Relaxed surfaces of CuVO4 (Imma)

Miller indices refer to the conventional cell with roughly a = 5.7 Å, b = 6.2 Å, c = 8.0 Å. A slab's termination, or an adsorbate's site, needn't be the most stable one. Unless it was free, the lattice is the bulk crystal's, which may come from another functional.

A (215) slab (18 Cu, 72 O and 18 V atoms), relaxed in r2SCAN+rVV10+U with the first 41 atoms held:
108
Lattice="9.6799 0 0 -0.9746 10.2338 0 0 0 26.3415" pbc="T T F"
O 7.787 2.697 11.142
O 3.473 5.454 11.105
O 2.368 7.834 11.191
O 8.904 0.249 11.337
V 9.33 2.12 11.365
Cu 1.939 4.583 11.615
Cu 6.291 9.7 11.615
V 4.227 7.046 11.866
O 4.653 8.917 11.894
O 1.509 1.332 12.04
O 0.405 3.712 12.126
O 5.771 6.469 12.089
O 6.374 0.871 12.392
O 0.033 8.348 12.43
O 5.269 3.251 12.478
O 1.151 5.9 12.625
V 1.577 7.77 12.653
Cu 4.84 0 12.903
Cu -0.487 5.117 12.903
V 7.128 2.463 13.153
O 7.555 4.334 13.181
O 3.436 6.983 13.327
O 8.672 1.886 13.376
O 2.331 9.363 13.414
O 2.935 3.765 13.717
O 8.301 6.522 13.679
O 7.196 8.902 13.765
O 4.052 1.317 13.912
V 4.478 3.187 13.94
Cu 2.414 0.534 14.19
Cu 6.767 5.651 14.19
V -0.625 8.114 14.44
O -0.198 9.985 14.468
O 6.337 2.4 14.615
O 5.233 4.78 14.701
O 0.919 7.537 14.663
O 1.522 1.939 14.967
O 4.861 9.415 15.004
O 0.417 4.319 15.053
O 5.979 6.967 15.199
V 6.405 8.838 15.227
O 6.787 10.018 6.793
O 2.515 4.977 6.887
O 5.429 1.326 7.226
O 0.138 6.51 7.215
V 6.998 0.697 7.834
V 1.69 5.883 7.889
O 8.14 4.619 8.133
O 7.934 2.13 8.332
O 2.863 9.697 8.275
O 2.893 1.887 8.425
O 7.184 7.051 8.441
O 2.607 7.315 8.468
V 8.657 6.314 8.57
V 4.351 1.23 8.655
Cu -0.207 3.4 8.653
Cu 4.113 8.516 8.9
Cu 6.84 3.549 8.993
Cu 1.461 8.722 8.973
O 0.896 4.927 9.116
O 5.276 10.003 9.151
O -0.054 7.782 9.438
O 5.27 2.625 9.487
O 0.516 10.101 9.721
O 0.525 2.18 9.873
O 5.946 4.923 9.868
O 4.969 7.264 9.887
Cu 4.402 4.033 10.344
O 8.206 5.957 10.377
V 6.586 6.606 10.381
Cu 8.807 9.116 10.443
O 3.834 0.793 10.543
V 2.271 1.438 10.561
O 2.783 3.22 10.708
O 7.202 8.269 10.868
Cu -0.039 1.088 15.433
Cu 4.32 6.203 15.45
V 2.293 3.524 15.731
O 2.73 5.367 15.819
O 8.25 8.029 15.896
O 8.144 0.181 15.991
O 3.828 2.926 15.95
O 7.774 4.866 16.3
O 3.467 7.601 16.303
O 2.105 10.092 16.411
O 8.883 2.393 16.494
V -0.284 4.246 16.533
Cu 7.226 1.61 16.713
Cu 1.916 6.719 16.778
V 4.258 9.199 16.985
O 5.618 0.788 17.072
O 1.439 3.465 17.171
O 5.75 8.615 17.249
O 0.383 5.841 17.279
O 6.384 3 17.481
O 1.192 7.988 17.839
Cu 4.805 2.269 17.958
V 7.174 4.907 18.049
Cu -0.496 7.373 17.998
V 1.805 10.06 18.014
O 7.512 6.545 18.31
O 5.309 4.848 18.511
O 8.742 9.11 18.504
O 3.35 9.176 18.465
O 3.277 1.347 18.573
O 8.483 4.117 18.608
O 0.087 9.888 18.824
O 4.55 3.839 18.919

A (001) slab (12 Cu, 48 O and 12 V atoms), relaxed in r2SCAN+rVV10+U:
72
Lattice="6.1074 0 0 0 11.1912 0 0 0 24.5572" pbc="T T F"
O 4.576 1.285 7.036
O 4.576 6.881 7.036
O 4.638 4.151 7.384
O 4.638 9.747 7.384
V 4.725 0.124 8.129
V 4.725 5.719 8.129
O 0.52 2.802 8.241
O 0.52 8.397 8.241
O 0.533 0.018 8.258
O 0.533 5.613 8.258
Cu 1.675 4.207 8.514
Cu 1.675 9.803 8.514
Cu 1.678 1.404 8.573
Cu 1.678 7 8.573
O 2.856 -0.001 8.745
O 2.844 2.817 8.657
O 2.856 5.595 8.745
O 2.844 8.413 8.657
V 4.743 2.918 8.815
V 4.743 8.514 8.815
O 4.834 1.359 9.595
O 4.834 6.955 9.595
O 4.888 4.068 9.939
O 4.888 9.663 9.939
O 1.426 1.455 10.94
O 1.426 7.05 10.94
O 1.452 4.169 11.06
O 1.452 9.765 11.06
V 1.525 2.739 11.963
O 3.404 5.578 12.014
V 1.525 8.335 11.963
O 3.404 11.173 12.014
O 3.409 2.774 12.187
O 3.409 8.37 12.187
Cu 4.584 1.378 12.269
Cu 4.582 4.176 12.258
O 5.758 5.572 12.34
Cu 4.584 6.974 12.269
Cu 4.582 9.772 12.258
O 5.758 11.167 12.34
O 5.762 2.78 12.513
O 5.762 8.375 12.513
V 1.534 5.537 12.564
V 1.534 11.133 12.564
O 1.607 1.372 13.467
O 1.607 6.967 13.467
O 1.633 4.252 13.587
O 1.633 9.848 13.587
O 4.279 1.27 14.587
O 4.279 6.865 14.587
O 4.332 4.157 14.932
O 4.332 9.753 14.932
V 4.423 0.12 15.712
V 4.423 5.716 15.712
O 0.204 2.797 15.782
O 0.204 8.392 15.782
O 0.216 0.019 15.87
O 0.216 5.615 15.87
Cu 1.384 1.41 16.013
Cu 1.381 4.202 15.953
Cu 1.384 7.005 16.013
Cu 1.381 9.798 15.953
O 2.539 0.004 16.286
O 2.526 2.815 16.269
O 2.539 5.599 16.286
O 2.526 8.411 16.269
V 4.442 2.922 16.398
V 4.442 8.517 16.398
O 4.529 1.353 17.143
O 4.529 6.949 17.143
O 4.591 4.083 17.49
O 4.591 9.679 17.49

A (013) slab (10 Cu, 40 O and 10 V atoms), relaxed in r2SCAN+rVV10+U with the first 23 atoms held:
60
Lattice="5.5956 0 0 2.7978 9.892 0 0 0 26.6721" pbc="T T F"
V 5.596 2.227 11.576
O 5.596 0.334 11.888
O 2.798 0.436 12.138
O 4.249 5.876 12.438
O 6.942 5.876 12.438
O 1.346 2.596 12.48
O 4.249 2.596 12.48
Cu 4.197 9.182 12.459
Cu 6.995 9.182 12.459
O 2.798 8.036 12.78
O 5.596 8.138 13.03
V 5.596 6.244 13.342
V 2.798 6.463 13.88
O 2.798 4.57 14.192
O 5.596 4.671 14.442
O 1.346 0.22 14.742
O 4.249 0.22 14.742
Cu 1.399 3.526 14.763
Cu 4.197 3.526 14.763
O 4.144 6.832 14.784
O 7.047 6.832 14.784
O 2.798 2.38 15.084
O 5.596 2.482 15.334
O 2.787 1.828 7.426
O 5.587 1.826 7.418
O 7.091 7.231 7.645
Cu 1.388 0.748 7.854
Cu 4.19 0.753 7.863
O 4.23 7.319 7.914
O 5.585 9.506 8.198
O 2.786 9.524 8.252
V 2.696 7.655 8.628
V 5.501 7.914 9.224
O 5.599 5.96 9.539
O 2.801 6.056 9.751
O 7.019 8.176 10.018
O 1.443 1.619 10.149
O 4.153 1.623 10.148
Cu 4.201 4.94 10.129
Cu 6.995 4.957 10.17
O 4.329 8.298 10.278
O 5.599 3.795 10.451
O 2.803 3.889 10.683
V 2.798 2.014 11.03
V 5.595 0.597 15.648
V 2.798 0.814 16.198
O 5.598 8.817 16.566
O 2.801 8.872 16.716
Cu 4.198 7.703 16.951
Cu 6.996 7.721 16.991
O 4.165 1.148 17.079
O 1.437 1.168 17.077
O 3.706 4.064 17.073
O 2.802 6.578 17.579
O 5.607 6.553 17.552
V 3.044 4.947 18.214
O 1.439 4.356 18.653
V 5.839 5.628 19.054
O 4.223 5.085 19.541
O 6.462 6.567 20.157

A (213) slab (12 Cu, 48 O and 12 V atoms), relaxed in r2SCAN+rVV10+U with the first 26 atoms held:
72
Lattice="5.5748 0 0 1.6922 12.8623 0 0 0 25.0386" pbc="T T F"
O 2.017 10.388 10.644
O 3.778 3.902 10.837
V 5.088 2.52 11.078
O 0.842 3.507 11.236
O 3.317 1.354 11.269
Cu 3.923 5.677 11.286
O 1.429 7.847 11.336
O 4.529 10 11.303
Cu 1.982 12.108 11.286
V 2.758 8.834 11.493
O 4.068 7.452 11.734
O 0.254 0.966 11.927
O 5.363 5.598 12.423
O 3.241 11.974 12.616
V 4.551 10.592 12.857
O 2.78 9.426 13.047
O 5.88 11.579 13.014
Cu 1.694 0.887 13.064
O 4.774 3.057 13.114
O 2.299 5.21 13.081
Cu 5.327 7.318 13.064
V 6.104 4.044 13.272
O 1.838 2.662 13.513
O 5.291 9.039 13.706
O 3.133 0.808 14.201
O 1.012 7.184 14.394
O 4.449 5.333 7.15
O 0.799 0.305 7.259
O 3.393 0.234 7.744
O 1.46 6.714 7.7
Cu 0.811 2.061 7.904
O 2.897 10.496 7.862
O 5.194 10.736 7.946
V 3.638 12.166 7.941
V 5.769 5.455 8.033
O 1.05 3.939 8.269
Cu 4.178 9.39 8.52
O 2.625 2.287 8.92
O 5.939 8.751 9.065
V 1.509 7.357 9.335
Cu 6.367 10.549 9.31
O 2.995 8.266 9.403
O 5.095 1.916 9.5
Cu 2.442 3.988 9.567
O 5.521 6.193 9.571
V 3.345 0.828 9.679
O 3.627 12.576 9.678
O 6.398 12.305 9.875
O 2.5 5.786 10.058
V 2.239 5.774 14.65
O 3.705 6.825 14.675
Cu 3.129 2.561 14.803
O 6.132 4.664 14.833
O 0.167 0.345 14.908
Cu 6.527 8.923 15.039
O 4.324 11.16 14.969
V 5.763 12.144 15.027
O 6.948 10.702 15.315
O 3.074 4.293 15.423
Cu 3.132 10.045 15.869
O 4.403 2.476 16.09
V 3.708 7.19 16.419
O 2.099 8.705 16.402
V 5.603 0.952 16.513
Cu 4.633 4.234 16.536
O 4.398 8.87 16.491
O 2.231 6.346 16.608
O 5.726 12.799 16.603
O 1.071 2.589 17.001
O 4.801 6.062 17.015
O 0.983 0.081 17.452
O 0.519 3.654 17.522

A (101) slab (12 Cu, 48 O and 12 V atoms), relaxed in r2SCAN+rVV10+U:
72
Lattice="5.5748 0 0 -1.116 10.2193 0 0 0 27.9912" pbc="T T F"
O 2.069 2.28 8.03
O 4.434 2.488 8.072
Cu 3.409 1.027 8.19
O 3.517 7.862 8.27
O 5.123 0.223 8.392
O 1.925 5.145 8.402
O 0.539 7.385 8.371
V 2.863 3.758 8.654
V -0.693 8.611 8.698
O 4.456 4.843 8.766
O 1.125 9.918 8.791
Cu -0.031 1.755 9.336
Cu 1.902 6.743 9.417
O 2.942 3.55 10.294
O -0.61 8.725 10.379
O 0.038 3.218 10.458
V 4.607 4.843 10.451
V 1.141 9.851 10.533
O 0.978 1.06 10.719
O 3.168 6.137 10.686
O 1.894 8.126 10.669
O 3.569 0.524 10.988
O 0.278 5.804 10.972
Cu 1.203 2.596 11.71
Cu 3.32 7.648 11.723
O 4.312 4.5 12.451
O 0.84 9.654 12.567
O 1.36 4.118 12.741
O 3.456 9.154 12.804
O 2.496 2.039 12.877
O 4.653 7.115 12.892
V -0.018 5.463 13.032
V 3.286 0.316 13.085
O 5.034 1.514 13.25
O 1.67 6.669 13.295
Cu 2.564 3.498 13.98
Cu -0.872 8.56 14.012
O 3.349 0.325 14.742
O 0.022 5.389 14.696
V 5.097 1.523 14.906
V 1.71 6.595 14.96
O 2.614 4.943 15.1
O -0.804 10.019 15.115
O 3.811 2.903 15.187
O 0.333 7.94 15.251
O 0.852 2.404 15.424
O 2.955 7.558 15.54
Cu 3.947 4.41 16.268
Cu 0.489 9.462 16.282
O 4.814 1.315 17.003
O 1.414 6.254 17.02
O 1.83 0.779 17.273
O -0.202 3.932 17.323
O 4.099 5.921 17.305
V 0.551 2.207 17.458
V 2.661 7.215 17.54
O 1.654 8.84 17.533
O 2.302 3.333 17.612
O 4.325 8.508 17.697
Cu -0.21 5.315 18.574
Cu 2.839 0.084 18.655
O 0.567 2.14 19.201
O 2.811 7.215 19.225
V 2.385 3.447 19.294
V 4.404 8.3 19.337
O 3.26 1.616 19.599
O 1.153 4.673 19.62
O -0.233 6.913 19.589
O 3.75 4.196 19.721
Cu 4.974 0.812 19.801
O 2.833 9.57 19.919
O -0.377 9.778 19.961

A (103) slab (20 Cu, 80 O and 20 V atoms), relaxed in r2SCAN+rVV10+U:
120
Lattice="9.6799 0 0 3.8534 11.5911 0 0 0 25.9264" pbc="T T F"
O 3.368 10.054 7.229
O 8.46 0.801 7.289
O 11.057 4.201 7.35
O 10.019 6.599 7.835
O 8.759 3.067 7.945
O 10.761 9.097 7.94
V 11.437 10.655 8.107
O 6.33 0.326 8.212
Cu 9.824 1.595 8.21
Cu 7.326 1.875 8.157
O 5.803 9.178 8.247
V 9.331 5.038 8.308
O 3.799 3.548 8.493
Cu 11.494 7.464 8.456
O 1.09 0.068 8.583
V 4.352 9.834 8.606
O 7.795 5.388 8.677
V 2.215 4.082 8.753
O 2.716 5.942 8.947
O 3.413 8.187 9.114
O 1.519 2.327 9.181
Cu 2.492 0.802 9.473
O 6.396 2.75 9.511
Cu 4.282 6.647 9.577
O 8.236 8.45 9.553
O 12.216 10.654 9.555
O 10.199 4.711 9.726
O 7.297 10.853 9.795
O 5.201 5.101 9.992
O 4.051 1.537 10.061
O 5.911 7.339 10.105
V 6.48 9.124 10.31
V 4.422 3.402 10.388
O 4.948 9.804 10.529
Cu 4.883 0.022 10.642
O 8.652 1.947 10.713
Cu 6.752 5.817 10.699
O 10.6 7.66 10.654
O 2.928 3.911 10.836
V 9.076 8.257 10.971
V 7.132 2.501 11.054
O 9.574 10.084 11.195
O 6.384 0.76 11.409
O 7.554 4.306 11.4
O 8.265 6.563 11.465
O 1.48 1.092 11.806
O 5.318 3.104 11.793
O 3.395 6.817 11.83
O 7.224 8.982 11.781
Cu 11.149 10.796 11.791
Cu 9.175 5.009 11.87
O 12.059 9.238 12.166
O 10.071 3.455 12.313
O 12.741 11.502 12.338
O 10.758 5.716 12.465
V 9.326 1.739 12.707
V 11.262 7.53 12.657
O 3.848 0.3 12.873
Cu 3.887 9.974 12.907
Cu 1.917 4.187 13.019
O 5.743 6.032 12.953
O 9.741 8.129 12.974
O 7.782 2.27 13.053
V 2.305 0.831 13.219
V 4.222 6.631 13.269
O 4.726 8.445 13.461
O 2.743 2.658 13.588
O 5.413 10.705 13.613
O 3.425 4.922 13.761
O 10.151 1.478 14.121
Cu 4.335 3.365 14.136
O 8.26 5.178 14.145
O 12.089 7.344 14.096
Cu 6.309 9.151 14.057
O 10.166 11.057 14.133
O 5.247 1.81 14.518
O 7.219 7.598 14.461
O 7.93 9.855 14.527
O 5.91 4.077 14.732
V 4.499 0.068 14.873
V 6.408 5.904 14.955
O 12.556 10.25 15.09
O 2.979 0.623 15.213
Cu 8.732 8.343 15.227
Cu 6.747 2.548 15.284
O 4.884 6.501 15.272
O 10.536 4.357 15.397
V 11.062 10.758 15.539
V 9.004 5.036 15.616
O 9.573 6.821 15.821
O 7.58 1.032 15.865
O 10.283 9.059 15.935
O 8.187 3.307 16.131
O 5.285 9.449 16.201
Cu 11.202 7.514 16.349
O 3.268 3.507 16.371
O 7.248 5.71 16.374
O 9.088 11.411 16.415
Cu 9.138 1.767 16.453
O 0.431 0.243 16.745
O 2.391 5.973 16.813
O 3.088 8.219 16.98
O 7.689 8.772 17.249
V 3.589 10.079 17.174
O 0.861 2.501 17.343
V 1.452 4.327 17.321
O 11.685 10.613 17.433
Cu 3.99 6.697 17.47
V 6.153 9.123 17.619
Cu 1.806 0.974 17.717
O 5.3 2.244 17.715
O 9.681 4.982 17.679
Cu 4.305 0.695 17.769
V 4.047 3.506 17.82
O 4.723 5.064 17.986
O 6.725 11.094 17.981
O 5.465 7.562 18.091
O 3.171 1.769 18.638
O 4.427 9.96 18.576
O 2.436 4.107 18.697

A (123) slab (24 Cu, 96 O and 24 V atoms), relaxed in r2SCAN+rVV10+U with the first 54 atoms held:
144
Lattice="11.1497 0 0 2.2711 12.5454 0 0 0 25.5016" pbc="T T F"
Cu 1.115 1.789 10.927
Cu 6.69 1.789 10.927
O 5.546 5.932 10.927
O 11.121 5.932 10.927
O 4.529 10.193 10.928
O 10.104 10.193 10.928
O 3.241 12.538 11.276
O 8.816 12.538 11.276
V 2.758 9.218 11.596
V 8.333 9.218 11.596
O 2.483 5.861 11.688
O 8.058 5.861 11.688
Cu 2.519 4.031 11.839
Cu 8.094 4.031 11.839
O 5.88 12.35 11.805
O 11.455 12.35 11.805
O 7.004 8.258 11.873
O 12.578 8.258 11.873
O 2.555 2.201 11.99
O 8.129 2.201 11.99
V 4.551 11.389 12.082
V 10.125 11.389 12.082
O 4.068 8.07 12.402
O 9.643 8.07 12.402
O 5.066 2.13 12.751
O 10.641 2.13 12.751
Cu 3.923 6.273 12.751
Cu 9.498 6.273 12.751
O 2.78 10.415 12.75
O 8.355 10.415 12.75
O 3.778 4.475 13.1
O 9.353 4.475 13.1
V 3.295 1.156 13.419
V 8.87 1.156 13.419
O 5.291 10.344 13.511
O 10.866 10.344 13.511
O 0.842 4.287 13.629
O 6.417 4.287 13.629
O 1.966 0.196 13.697
O 7.541 0.196 13.697
Cu 5.327 8.514 13.663
Cu 10.902 8.514 13.663
O 5.363 6.684 13.814
O 10.938 6.684 13.814
V 5.088 3.327 13.906
V 10.663 3.327 13.906
O 4.605 0.008 14.225
O 10.18 0.008 14.225
O 3.317 2.353 14.574
O 8.892 2.353 14.574
O 2.299 6.614 14.575
O 7.874 6.614 14.575
Cu 6.731 10.756 14.574
Cu 12.306 10.756 14.574
O 4.166 12.425 6.945
O 4.514 1.184 7.092
O 3.56 3.596 7.101
O 9.617 1.61 7.224
O 9.349 12.488 7.469
V 3.133 0.33 7.848
O 3.57 10.112 8.035
V 8.472 0.418 8.066
V 4.45 2.602 8.148
Cu 2.824 4.898 8.074
O 4.601 9.385 8.06
O 11.288 3.598 8.16
O 5.904 3.48 8.254
O 10.166 9.535 8.294
O 4.427 5.789 8.546
O 10.037 6.023 8.563
V 10.121 2.483 8.653
Cu 4.441 7.589 8.691
Cu 10.026 7.836 8.75
O 2.797 1.664 8.84
O 11.786 11.654 8.755
O 6.133 11.635 8.91
O 1.559 5.708 9.102
O 7.223 5.663 9.102
O 6.177 8.017 9.235
O 11.816 8.064 9.168
Cu 6.097 9.83 9.236
Cu 11.691 9.86 9.153
O 8.308 1.54 9.302
O 11.024 1.35 9.624
V 10.858 4.955 9.563
O 5.295 1.358 9.812
V 5.472 4.648 9.765
O 4.116 3.675 9.935
O 9.588 3.761 9.874
O 3.024 7.812 9.992
O 8.596 7.874 9.974
Cu 7.528 12.109 10.07
Cu 13.09 12.075 10.051
V 7.205 6.831 10.241
O 2.018 10.241 10.19
O 7.634 10.277 10.181
V 1.661 6.873 10.397
O 1.204 3.581 10.637
O 6.7 3.613 10.725
O 6.72 8.933 14.776
O 12.217 8.964 14.865
V 11.76 5.673 15.104
O 5.787 2.269 15.32
O 11.403 2.305 15.311
V 6.215 5.714 15.261
Cu 5.893 0.437 15.432
Cu 0.33 0.47 15.45
O 4.825 4.671 15.528
O 10.397 4.734 15.509
O 3.833 8.784 15.628
O 9.304 8.87 15.567
V 7.948 7.898 15.736
O 8.125 11.188 15.69
V 2.562 7.591 15.939
O 2.397 11.195 15.877
O 5.113 11.006 16.2
Cu 1.73 2.685 16.349
Cu 7.324 2.716 16.266
O 1.605 4.481 16.333
O 7.244 4.529 16.267
O 11.862 6.838 16.4
O 6.198 6.882 16.4
O 7.288 0.911 16.592
O 1.634 0.892 16.747
O 10.624 10.881 16.661
Cu 3.395 4.71 16.752
Cu 8.98 4.956 16.811
V 3.299 10.062 16.849
O 3.384 6.523 16.938
O 8.994 6.756 16.956
O 3.255 3.01 17.208
O 7.516 9.065 17.247
O 2.133 8.947 17.341
O 8.819 3.161 17.442
Cu 10.597 7.647 17.428
V 8.97 9.944 17.354
V 4.949 12.127 17.435
O 9.851 2.434 17.466
V 10.288 12.216 17.653
O 4.071 0.057 18.033
O 3.804 10.936 18.278
O 9.861 8.95 18.401
O 8.907 11.361 18.41
O 9.254 0.121 18.556

A (011) slab (20 Cu, 80 O and 20 V atoms), relaxed in r2SCAN+rVV10+U:
120
Lattice="5.5956 0 0 0 9.6439 0 0 0 38.1929" pbc="T T F"
O 2.486 3.179 8.21
O 0.311 8.001 8.21
O 1.014 1.006 8.479
O 1.783 5.828 8.479
O 4.962 3.82 8.57
Cu 3.378 4.691 8.613
O 3.432 8.642 8.57
Cu 5.016 9.513 8.613
O 4.078 1.404 8.802
O 4.316 6.226 8.802
V 2.239 1.828 9.268
V 0.559 6.65 9.268
V 5.149 2.598 9.825
V 3.245 7.42 9.825
O 1.231 2.853 10.375
O 1.567 7.675 10.375
O 2.622 0.718 10.788
O 5.444 0.72 10.813
O 0.176 5.54 10.788
O 2.949 5.542 10.813
O 4.087 3.067 10.929
O 4.307 7.889 10.929
Cu 1.256 0.334 11.947
Cu 4.054 0.328 11.935
Cu 4.339 5.149 11.935
Cu 1.541 5.156 11.947
O 2.935 4.733 13.038
O 5.459 9.555 13.038
O 0.121 4.719 13.052
O 2.677 9.541 13.052
O 1.371 2.372 13.407
O 1.427 7.194 13.407
O 4.244 2.529 13.602
O 4.149 7.351 13.602
V 0.153 3.129 14.176
V 2.644 7.951 14.176
V 2.953 3.608 14.591
V 5.44 8.43 14.591
O 1.452 4.233 15.158
O 1.346 9.055 15.158
O 4.17 4.373 15.349
O 4.224 9.195 15.349
O 2.831 2.037 15.705
O 5.562 6.859 15.705
O 0.046 2.179 15.823
O 2.752 7.001 15.823
Cu 1.43 1.442 16.746
Cu 4.228 1.434 16.737
Cu 1.368 6.264 16.746
Cu 4.165 6.256 16.737
O 2.82 0.671 17.639
O 5.573 5.493 17.639
O 0.024 0.846 17.782
O 2.773 5.668 17.782
O 4.15 3.382 18.246
O 4.244 8.204 18.246
O 1.447 3.379 18.25
O 1.351 8.201 18.25
V 2.799 4.095 18.908
V 5.595 8.917 18.908
V 5.595 4.544 19.285
V 2.799 9.365 19.285
O 1.447 0.438 19.942
O 4.15 0.435 19.947
O 1.351 5.26 19.942
O 4.244 5.257 19.947
O 0.024 2.971 20.411
O 2.773 7.793 20.411
O 2.82 3.145 20.554
O 5.573 7.967 20.554
Cu 1.43 2.375 21.447
Cu 1.368 7.197 21.447
Cu 4.228 2.382 21.456
Cu 4.165 7.204 21.456
O 0.046 1.637 22.37
O 2.752 6.459 22.37
O 2.831 1.779 22.488
O 5.562 6.601 22.488
O 4.224 4.265 22.844
O 4.17 9.087 22.844
O 1.346 4.406 23.035
O 1.452 9.228 23.035
V 2.953 0.208 23.602
V 5.44 5.03 23.602
V 0.153 0.687 24.017
V 2.644 5.509 24.017
O 4.244 1.288 24.591
O 4.149 6.11 24.591
O 1.371 1.445 24.786
O 1.427 6.267 24.786
O 2.677 3.919 25.141
O 0.121 8.741 25.141
O 5.459 3.905 25.155
O 2.935 8.727 25.155
Cu 1.256 3.482 26.246
Cu 1.541 8.304 26.246
Cu 4.054 3.489 26.258
Cu 4.339 8.311 26.258
O 4.087 0.749 27.264
O 4.307 5.571 27.264
O 2.622 3.098 27.405
O 5.444 3.096 27.38
O 0.176 7.92 27.405
O 2.949 7.918 27.38
O 1.231 0.964 27.818
O 1.567 5.786 27.818
V 5.149 1.218 28.368
V 3.245 6.04 28.368
V 2.239 1.988 28.925
V 0.559 6.81 28.925
O 4.078 2.412 29.391
O 4.316 7.234 29.391
Cu 5.016 3.948 29.58
O 3.432 4.818 29.622
Cu 3.378 8.77 29.58
O 4.962 9.64 29.622
O 1.014 2.811 29.714
O 1.783 7.633 29.714
O 2.486 0.637 29.982
O 0.311 5.459 29.982
